Relaxed structures: Pnma TiSi(210) on P4/mmm FeNi(001)

1 cell of TiSi(210) on 8 of FeNi(001), with [001] along [100]; the film is strained by +2.6% and +0.2% in the plane and −0.2% along its normal. The learned potential PET-MAD placed the film on the substrate, for up to three pairs of terminations. DFT then relaxed up to 6 Å on each side of the interface, with the rest of the substrate held and the rest of the film rigid, and the same atoms of each slab alone.

The interface (32 Fe, 32 Ni, 20 Si and 20 Ti atoms), relaxed in r2SCAN+rVV10:
104
Lattice="4.9959 0 0 0 9.9918 0 0 0 38.4" pbc="T T F"
Ni 0 0 6.888
Ni 2.498 0 6.888
Ni 0 2.498 6.888
Ni 2.498 2.498 6.888
Ni 0 4.996 6.888
Ni 2.498 4.996 6.888
Ni 0 7.494 6.888
Ni 2.498 7.494 6.888
Fe 1.249 1.249 8.656
Fe 3.747 1.249 8.656
Fe 1.249 3.747 8.656
Fe 3.747 3.747 8.656
Fe 1.249 6.245 8.656
Fe 3.747 6.245 8.656
Fe 1.249 8.743 8.656
Fe 3.747 8.743 8.656
Ni 0 0 10.424
Ni 2.498 0 10.424
Ni 0 2.498 10.424
Ni 2.498 2.498 10.424
Ni 0 4.996 10.424
Ni 2.498 4.996 10.424
Ni 0 7.494 10.424
Ni 2.498 7.494 10.424
Fe 1.249 1.249 12.192
Fe 3.747 1.249 12.192
Fe 1.249 3.747 12.192
Fe 3.747 3.747 12.192
Fe 1.249 6.245 12.192
Fe 3.747 6.245 12.192
Fe 1.249 8.743 12.192
Fe 3.747 8.743 12.192
Ni 0 0 13.96
Ni 2.498 0 13.96
Ni 0 2.498 13.96
Ni 2.498 2.498 13.96
Ni 0 4.996 13.96
Ni 2.498 4.996 13.96
Ni 0 7.494 13.96
Ni 2.498 7.494 13.96
Fe 1.257 1.246 15.732
Fe 3.751 1.248 15.731
Fe 1.238 3.746 15.727
Fe 3.732 3.749 15.727
Fe 1.246 6.244 15.732
Fe 3.739 6.242 15.732
Fe 1.264 8.745 15.727
Fe 3.758 8.742 15.727
Ni 2.485 2.499 17.478
Ni 4.98 2.502 17.501
Ni 2.456 4.991 17.502
Ni 4.961 4.994 17.495
Ni 0.017 7.498 17.501
Ni 2.512 7.495 17.478
Ni 0.036 9.989 17.496
Ni 2.541 9.987 17.502
Fe 1.303 1.252 19.22
Fe 3.695 6.247 19.22
Fe 3.765 1.238 19.265
Fe 1.177 3.742 19.284
Fe 3.636 3.749 19.258
Fe 1.233 6.234 19.265
Fe 1.362 8.745 19.258
Fe 3.822 8.738 19.284
Si 0.191 0.033 20.932
Si 4.809 5.029 20.932
Si 2.413 2.436 21.018
Si 2.585 7.432 21.016
Ti 4.853 2.507 21.313
Ti 0.144 7.502 21.313
Ti 2.266 4.918 21.616
Ti 2.735 9.913 21.616
Ti 0.526 0.462 23.544
Si 0.682 3.135 23.494
Ti 4.481 5.457 23.544
Si 4.327 8.131 23.496
Ti 3.166 2.548 23.935
Ti 1.842 7.544 23.934
Si 2.053 4.959 24.173
Si 2.955 9.956 24.172
Si 4.457 0.965 25.811
Si 0.551 5.961 25.811
Ti 0.61 3.338 25.967
Ti 4.397 8.336 25.968
Ti 1.898 0.363 26.459
Ti 3.111 5.36 26.46
Si 3.03 2.74 26.602
Si 1.98 7.736 26.602
Si 4.498 3.686 28.218
Si 0.509 8.682 28.217
Ti 4.37 1.072 28.395
Ti 0.635 6.068 28.395
Ti 1.909 3.083 28.899
Ti 3.098 8.079 28.9
Si 1.92 0.464 28.988
Si 3.088 5.46 28.99
Ti 4.407 3.76 30.713
Ti 0.602 8.756 30.712
Si 0.587 1.405 30.845
Si 4.421 6.402 30.848
Ti 3.135 0.768 31.129
Ti 1.872 5.764 31.13
Si 1.995 3.208 31.545
Si 3.014 8.201 31.547

The strained slab of Pnma TiSi(210) alone (20 Si and 20 Ti atoms), relaxed in r2SCAN+rVV10:
40
Lattice="4.9959 0 0 0 9.9918 0 0 0 24" pbc="T T F"
Si 0.496 0.426 6.682
Si 4.512 5.422 6.682
Ti 4.364 2.861 7.065
Ti 0.646 7.856 7.065
Si 1.925 2.228 7.339
Si 3.084 7.224 7.339
Ti 1.916 4.861 7.493
Ti 3.092 9.857 7.493
Si 0.598 3.19 9.202
Si 4.411 8.186 9.202
Ti 0.608 0.563 9.324
Ti 4.402 5.558 9.324
Ti 3.142 2.586 9.799
Ti 1.868 7.582 9.799
Si 1.993 4.962 9.998
Si 3.017 9.958 9.997
Si 4.478 0.939 11.611
Si 0.532 5.935 11.611
Ti 0.611 3.304 11.751
Ti 4.399 8.302 11.752
Ti 1.899 0.329 12.244
Ti 3.112 5.326 12.244
Si 3.031 2.706 12.386
Si 1.981 7.702 12.386
Si 4.5 3.652 14.002
Si 0.51 8.648 14.001
Ti 4.371 1.038 14.179
Ti 0.636 6.034 14.179
Ti 1.911 3.049 14.683
Ti 3.099 8.045 14.684
Si 1.921 0.429 14.773
Si 3.089 5.426 14.774
Ti 4.409 3.726 16.497
Ti 0.604 8.722 16.496
Si 0.588 1.371 16.629
Si 4.422 6.368 16.632
Ti 3.136 0.733 16.913
Ti 1.873 5.73 16.914
Si 1.996 3.173 17.329
Si 3.016 8.167 17.332

The interface (32 Fe, 32 Ni, 20 Si and 20 Ti atoms), relaxed in r2SCAN+rVV10:
104
Lattice="4.9959 0 0 0 9.9918 0 0 0 38.4" pbc="T T F"
Fe 1.249 1.249 6.974
Fe 3.747 1.249 6.974
Fe 1.249 3.747 6.974
Fe 3.747 3.747 6.974
Fe 1.249 6.245 6.974
Fe 3.747 6.245 6.974
Fe 1.249 8.743 6.974
Fe 3.747 8.743 6.974
Ni 0 0 8.742
Ni 2.498 0 8.742
Ni 0 2.498 8.742
Ni 2.498 2.498 8.742
Ni 0 4.996 8.742
Ni 2.498 4.996 8.742
Ni 0 7.494 8.742
Ni 2.498 7.494 8.742
Fe 1.249 1.249 10.509
Fe 3.747 1.249 10.509
Fe 1.249 3.747 10.509
Fe 3.747 3.747 10.509
Fe 1.249 6.245 10.509
Fe 3.747 6.245 10.509
Fe 1.249 8.743 10.509
Fe 3.747 8.743 10.509
Ni 0 0 12.277
Ni 2.498 0 12.277
Ni 0 2.498 12.277
Ni 2.498 2.498 12.277
Ni 0 4.996 12.277
Ni 2.498 4.996 12.277
Ni 0 7.494 12.277
Ni 2.498 7.494 12.277
Fe 1.249 1.249 14.045
Fe 3.747 1.249 14.045
Fe 1.249 3.747 14.045
Fe 3.747 3.747 14.045
Fe 1.249 6.245 14.045
Fe 3.747 6.245 14.045
Fe 1.249 8.743 14.045
Fe 3.747 8.743 14.045
Ni 2.488 -0.001 15.806
Ni 2.492 2.499 15.805
Ni 4.994 2.498 15.808
Ni 0.011 4.995 15.806
Ni 2.504 4.995 15.806
Ni 0.006 7.495 15.805
Ni 2.5 7.494 15.808
Ni 4.99 9.991 15.805
Fe 3.722 1.249 17.548
Fe 3.774 6.245 17.548
Fe 1.228 1.246 17.578
Fe 1.258 3.745 17.577
Fe 3.754 3.751 17.565
Fe 1.272 6.243 17.579
Fe 1.242 8.741 17.578
Fe 3.742 8.747 17.565
Ni 4.944 2.498 19.345
Ni 2.553 7.495 19.345
Ni 2.462 0.009 19.378
Ni 4.92 0.004 19.357
Ni 2.486 2.482 19.355
Ni 0.039 5.006 19.378
Ni 2.576 5 19.357
Ni 0.015 7.478 19.356
Si 1.114 1.263 20.864
Si 3.781 3.72 20.932
Si 1.391 6.259 20.864
Si 3.714 8.717 20.936
Ti 1.331 3.734 21.268
Ti 1.167 8.732 21.27
Ti 3.57 1.21 21.569
Ti 3.932 6.206 21.567
Ti 0.758 1.698 23.49
Si 0.592 4.378 23.466
Ti 1.769 6.696 23.49
Si 1.941 9.374 23.459
Ti 3.106 3.794 23.852
Ti 4.421 8.792 23.858
Si 3.318 1.216 24.123
Si 4.206 6.213 24.122
Si 1.812 2.229 25.757
Si 0.718 7.224 25.758
Ti 0.66 4.604 25.918
Ti 1.868 9.598 25.918
Ti 4.369 1.628 26.41
Ti 3.156 6.623 26.41
Si 3.239 4.004 26.553
Si 4.288 9 26.552
Si 1.768 4.951 28.167
Si 0.761 9.946 28.168
Ti 1.893 2.336 28.345
Ti 0.632 7.332 28.346
Ti 3.168 9.343 28.85
Si 4.347 1.728 28.94
Ti 4.356 4.348 28.85
Si 3.178 6.724 28.939
Ti 0.67 0.029 30.663
Ti 1.861 5.024 30.662
Si 0.683 2.67 30.799
Si 1.846 7.665 30.795
Ti 3.13 2.033 31.08
Ti 4.393 7.028 31.079
Si 4.273 4.469 31.498
Si 3.253 9.468 31.495
